Relaxed structures: MoSSe on InSe

In the stack, the two sheets are strained by up to about 3% to share a cell.

The stack (In18Mo13S13Se31), relaxed in r2SCAN+rVV10:
75
Lattice="11.8594 0 0 -5.9297 10.2705 0 0 0 26.0978" pbc="T T F"
Se 0 2.281 6.976
Se 3.954 2.282 6.975
Se 7.906 2.283 6.975
Se -1.977 5.706 6.977
Se 1.977 5.706 6.977
Se 5.93 5.705 6.975
Se -3.954 9.129 6.975
Se 0 9.13 6.977
Se 3.954 9.13 6.975
In 0 0 8.279
In 3.951 -0.001 8.277
In 7.907 0.001 8.278
In -1.976 3.422 8.277
In 1.977 3.422 8.277
In 5.93 3.424 8.279
In -3.954 6.847 8.277
In 0 6.847 8.278
In 3.955 6.849 8.278
In 7.904 0 11.057
In -1.979 3.426 11.055
In 1.98 3.426 11.055
In 5.931 3.425 11.056
In 0 6.848 11.059
In 3.954 6.846 11.056
In 7.905 6.845 11.056
In -1.975 10.269 11.057
In 5.929 10.268 11.056
Se 0.002 2.286 12.354
Se 3.957 2.279 12.365
Se 7.904 2.286 12.367
Se -1.975 5.708 12.369
Se 1.981 5.708 12.368
Se 5.928 5.705 12.37
Se -3.954 9.122 12.36
Se -0.001 9.128 12.371
Se 3.946 9.13 12.362
Se 5.326 0.436 15.894
Se 8.525 1.217 15.9
Se -0.148 2.01 15.915
Se 3.039 2.807 15.904
Se 6.239 3.593 15.892
Se -2.428 4.377 15.898
Se 0.76 5.17 15.897
Se 3.959 5.965 15.892
Se 7.156 6.757 15.895
Se -1.515 7.546 15.892
Se 1.681 8.332 15.891
Se 4.879 9.124 15.905
Se -3.794 9.922 15.908
Mo 0.311 0.169 17.585
Mo 3.505 0.963 17.579
Mo 6.696 1.75 17.572
Mo 9.886 2.538 17.581
Mo 1.22 3.332 17.582
Mo 4.415 4.122 17.572
Mo 7.608 4.91 17.572
Mo -1.06 5.701 17.573
Mo 2.134 6.49 17.571
Mo 5.329 7.279 17.574
Mo -3.338 8.071 17.575
Mo -0.145 8.861 17.569
Mo 3.048 9.647 17.575
S 5.332 0.432 19.081
S 8.518 1.22 19.083
S -0.148 2.014 19.089
S 3.048 2.808 19.084
S 6.239 3.594 19.079
S -2.427 4.386 19.083
S 0.765 5.177 19.082
S 3.959 5.964 19.08
S 7.151 6.753 19.081
S -1.512 7.545 19.079
S 1.677 8.333 19.079
S 4.869 9.12 19.085
S -3.793 9.912 19.086
